Relaxed structures: In0.25Al0.6875Ga0.0625As/In0.5Ga0.5As on InP(001)

Each layer is strained to the substrate's lattice, and an alloy is one quasirandom cell.

A superlattice of the two layers (Al16As48Ga13In19), relaxed in r2SCAN:
96
Lattice="8.3226 0 0 0 8.3226 0 0 0 34.4771" pbc="T T T"
In 8.279 4.202 0.715
Al 4.199 8.287 0.683
In 8.277 8.28 0.7
Al 4.201 4.195 0.751
As 2.169 4.285 2.13
As 2.189 8.195 2.077
As 6.121 8.318 2.214
As 6.149 4.166 2.265
In 2.127 2.06 3.527
Al 6.194 2.062 3.584
Al 2.127 6.262 3.576
Al 6.197 6.262 3.593
As 8.237 1.981 4.939
As 0.005 6.345 4.875
As 4.157 6.245 5.011
As 4.247 2.081 5.075
Al 4.173 4.173 6.386
In 8.31 4.177 6.376
Al 4.173 8.314 6.384
Al 8.31 8.312 6.371
As 2.091 8.321 7.731
As 2.187 4.164 7.822
As 6.132 4.169 7.849
As 6.233 8.313 7.754
Ga 2.131 2.06 9.14
Al 6.2 2.058 9.141
Al 2.129 6.264 9.14
Al 6.2 6.264 9.14
As 0.001 2.078 10.402
As 8.319 6.246 10.374
As 4.167 2.054 10.592
As 4.174 6.271 10.568
Al 4.171 4.175 11.92
In 8.304 4.174 11.953
Al 4.171 8.311 11.988
In 8.304 8.311 11.964
As 2.194 4.248 13.357
As 6.117 4.158 13.426
As 2.171 8.236 13.405
As 6.143 0.006 13.474
Al 6.192 2.1 14.811
Al 2.128 6.223 14.801
Al 6.195 6.225 14.793
In 2.131 2.098 14.855
As 8.318 6.159 16.074
As 8.204 2.17 16.205
As 4.168 6.243 16.218
As 4.285 2.076 16.35
Ga 4.193 4.199 17.631
Ga 8.28 4.206 17.579
Ga 4.202 8.281 17.648
In 8.286 8.285 17.637
As 2.066 4.168 18.9
As 2.188 0.001 19.028
As 6.246 4.266 19.022
As 6.136 8.216 19.15
In 2.12 2.128 20.538
In 2.112 6.202 20.54
Ga 6.206 6.198 20.543
In 6.21 2.12 20.55
As 8.215 6.238 21.939
As 0.008 2.075 22.057
As 4.267 6.133 22.055
As 4.162 2.191 22.171
Ga 4.202 4.2 23.572
In 8.289 4.196 23.563
In 4.196 8.288 23.57
In 8.28 8.279 23.567
As 2.186 4.267 24.972
As 6.142 4.163 25.085
As 2.075 8.212 25.089
As 6.241 0.004 25.201
In 2.109 2.114 26.481
Ga 6.206 2.119 26.502
Ga 2.115 6.201 26.476
Ga 6.214 6.209 26.488
As 0.003 6.134 27.797
As 8.217 2.192 27.9
As 4.164 6.236 27.886
As 4.261 2.078 27.991
Ga 4.188 4.191 29.291
Ga 8.284 4.199 29.309
Ga 4.199 8.285 29.298
In 8.292 8.291 29.3
As 2.092 4.163 30.602
As 2.195 0.003 30.687
As 6.216 4.263 30.711
As 6.132 8.219 30.795
In 2.151 2.109 32.223
In 6.181 2.104 32.222
In 2.143 6.218 32.217
Ga 6.18 6.217 32.209
As 8.214 6.236 33.562
As 0.003 2.084 33.688
As 4.275 6.214 33.78
As 4.168 2.104 33.906
